Relaxed surfaces of Y6Al2N (Fm-3m)

Miller indices refer to the conventional cell with roughly a = 9.6 Å. A slab's termination, or an adsorbate's site, needn't be the most stable one. Unless it was free, the lattice is the bulk crystal's, which may come from another functional.

A (110) slab (12 Al, 6 N and 36 Y atoms), relaxed in r2SCAN+rVV10:
54
Lattice="6.7676 0 0 0 9.5708 0 0 0 35.671" pbc="T T F"
Y 0.909 0 7.951
Y 1.345 4.785 8.021
Y 3.451 2.45 9.233
Y 3.451 7.12 9.233
N 3.212 4.785 9.318
Al 0.211 2.408 9.638
Al 0.211 7.163 9.638
Y 5.22 4.785 10.737
Y 5.338 0 10.868
Y 1.834 0 11.217
Y 1.882 4.785 11.233
Al 3.442 2.393 12.705
Al 3.442 7.178 12.705
N 0.014 0 12.764
Y 0.003 2.355 12.818
Y 0.003 7.216 12.818
Y 5.025 0 14.308
Y 4.923 4.785 14.331
Y 1.566 0 14.529
Y 1.615 4.785 14.63
Y 3.393 2.434 16.125
N 3.413 4.785 16.133
Y 3.393 7.137 16.125
Al 0.017 2.385 16.161
Al 0.017 7.186 16.161
Y 5.139 4.785 17.698
Y 5.205 0 17.781
Y 1.822 4.785 17.89
Y 1.755 0 17.973
N 0.029 0 19.538
Y 0.009 2.351 19.546
Al 3.4 2.401 19.51
Y 0.009 7.219 19.546
Al 3.4 7.17 19.51
Y 4.999 0 21.041
Y 4.95 4.785 21.142
Y 1.539 0 21.34
Y 1.641 4.785 21.363
Y 3.386 2.431 22.853
N 3.398 4.785 22.907
Y 3.386 7.14 22.853
Al 0.059 2.393 22.966
Al 0.059 7.178 22.966
Y 5.266 0 24.438
Y 5.218 4.785 24.454
Y 1.954 4.785 24.803
Y 1.836 0 24.934
Al 3.595 2.377 26.033
Al 3.595 7.194 26.033
N 6.596 0 26.353
Y 0.067 2.335 26.438
Y 0.067 7.236 26.438
Y 4.729 0 27.65
Y 4.293 4.785 27.72

A (211) slab (12 Al, 6 N and 36 Y atoms), relaxed in r2SCAN+rVV10:
54
Lattice="6.7676 0 0 0 16.5771 0 0 0 26.9823" pbc="T T F"
Y 1.633 15.061 7.809
Y 5.135 15.061 7.809
Y 3.384 12.221 8.468
Y 3.384 4.731 8.633
N 0 16.438 8.676
Al 0 12.487 8.759
Al 0 4.054 8.943
Y 1.642 1.442 9.368
Y 5.126 1.442 9.368
Y 1.739 9.587 9.523
Y 5.029 9.587 9.523
Y 0 6.751 10.462
N 3.384 11.03 10.535
Al 3.384 15.161 10.518
Al 3.384 6.978 10.746
Y 0 15.375 10.701
Y 1.718 12.403 11.422
Y 5.049 12.403 11.422
Y 1.663 4.14 11.572
Y 5.105 4.14 11.572
Al 0 9.669 12.423
Y 3.384 1.27 12.479
Al 0 1.414 12.493
N 0 5.549 12.537
Y 3.384 9.73 12.475
Y 1.622 6.965 13.423
Y 5.146 6.965 13.423
Y 1.762 15.137 13.56
Y 5.005 15.137 13.56
N 3.384 16.554 14.445
Al 3.384 4.112 14.489
Y 0 4.256 14.503
Y 0 12.373 14.507
Al 3.384 12.433 14.56
Y 1.721 1.386 15.41
Y 5.047 1.386 15.41
Y 1.665 9.7 15.56
Y 5.102 9.7 15.56
Al 0 15.125 16.236
Y 3.384 6.728 16.281
N 0 11.073 16.448
Al 0 6.942 16.464
Y 3.384 15.351 16.521
Y 1.645 12.515 17.459
Y 5.122 12.515 17.459
Y 1.742 4.084 17.614
Y 5.026 4.084 17.614
Al 3.384 1.471 18.039
Al 3.384 9.616 18.223
Y 0 0.795 18.35
N 3.384 5.665 18.307
Y 0 9.882 18.514
Y 1.751 7.042 19.174
Y 5.017 7.042 19.174

A (221) slab (14 Al, 7 N and 42 Y atoms), relaxed in r2SCAN+rVV10:
63
Lattice="6.7676 0 0 0 20.3027 0 0 0 27.9967" pbc="T T F"
Y 1.663 19.828 7.78
Y 5.105 19.828 7.78
Y 0 2.235 8.427
Al 3.384 2.13 8.664
Y 1.731 5.104 9.195
Y 5.037 5.104 9.195
N 0 0.023 9.372
Y 3.384 7.847 9.934
Y 0 17.977 9.895
Al 3.384 18.297 10.085
Al 0 7.807 10.204
Y 1.649 10.751 10.656
Y 5.118 10.751 10.656
Y 1.628 0.56 10.907
Y 5.14 0.56 10.907
N 3.384 5.616 10.855
Y 0 13.548 11.32
Al 0 3.406 11.608
Y 3.384 3.438 11.644
Al 3.384 13.479 11.732
N 0 11.305 12.304
Y 1.719 6.203 12.375
Y 5.049 6.203 12.375
Y 1.729 16.364 12.385
Y 5.039 16.364 12.385
Al 3.384 9.049 13.088
Y 0 9.096 13.118
Al 0 19.137 13.279
Y 3.384 19.135 13.268
Y 1.656 11.863 13.831
Y 5.112 11.863 13.831
N 3.384 16.919 13.998
Y 1.656 1.673 14.166
Y 5.112 1.673 14.166
Al 0 14.701 14.717
Y 3.384 14.703 14.729
Y 0 4.44 14.878
Al 3.384 4.486 14.909
Y 1.719 7.332 15.621
Y 5.049 7.332 15.621
Y 1.729 17.474 15.612
Y 5.039 17.474 15.612
N 0 2.23 15.693
Al 3.384 0.056 16.265
Al 0 10.129 16.389
Y 3.384 10.097 16.352
Y 0 20.29 16.677
N 3.384 7.919 17.141
Y 1.628 12.975 17.09
Y 5.14 12.975 17.09
Y 1.649 2.784 17.34
Y 5.118 2.784 17.34
Al 0 5.728 17.793
Al 3.384 15.541 17.911
Y 3.384 5.688 18.063
Y 0 15.861 18.102
N 0 13.512 18.624
Y 1.731 8.431 18.802
Y 5.037 8.431 18.802
Al 3.384 11.405 19.332
Y 0 11.3 19.569
Y 1.663 14.01 20.216
Y 5.105 14.01 20.216

A (511) slab (12 Al, 6 N and 36 Y atoms), relaxed in r2SCAN+rVV10:
54
Lattice="6.7676 0 0 -3.3838 17.5826 0 0 0 25.4304" pbc="T T F"
Y 0 0.95 7.713
Y -1.759 9.343 7.808
Y 1.759 9.343 7.808
Al 3.384 0.818 8.026
N 3.384 10.933 8.205
Y 3.384 4.043 8.414
Y -1.746 12.581 8.501
Y 1.746 12.581 8.501
Al 0 3.808 8.944
Y -1.695 16.053 9.317
Y 1.695 16.053 9.317
Y 0 6.862 9.425
Al 3.384 7.198 9.633
N 0 0.018 9.861
Al 0 10.419 10.342
Y 1.679 1.646 10.435
Y 5.089 1.646 10.435
Y 3.384 10.502 10.49
Al 3.384 13.661 11.201
Y 0 13.684 11.314
Y 1.684 4.899 11.402
Y 5.083 4.899 11.402
N 0 6.521 11.818
Y 3.384 16.913 12.092
Y 1.622 8.116 12.188
Y 5.145 8.116 12.188
Al 0 16.901 12.167
Y -1.622 11.421 13.243
Y 1.622 11.421 13.243
Al 0 2.635 13.263
Y 3.384 2.624 13.338
N 0 13.016 13.612
Y -1.684 14.638 14.029
Y 1.684 14.638 14.029
Y 0 5.852 14.117
Al 3.384 5.876 14.23
Y 3.384 9.034 14.94
Y 1.705 0.307 14.995
Y 5.063 0.307 14.995
Al 0 9.117 15.089
N 3.384 1.936 15.57
Al 3.384 12.338 15.798
Y 0 12.675 16.005
Y 1.695 3.484 16.113
Y 5.072 3.484 16.113
Al 0 15.728 16.486
Y 1.746 6.956 16.929
Y 5.022 6.956 16.929
Y 3.384 15.493 17.017
N 3.384 8.603 17.225
Al 0 1.135 17.405
Y -1.759 10.193 17.622
Y 1.759 10.193 17.622
Y 3.384 1.004 17.718
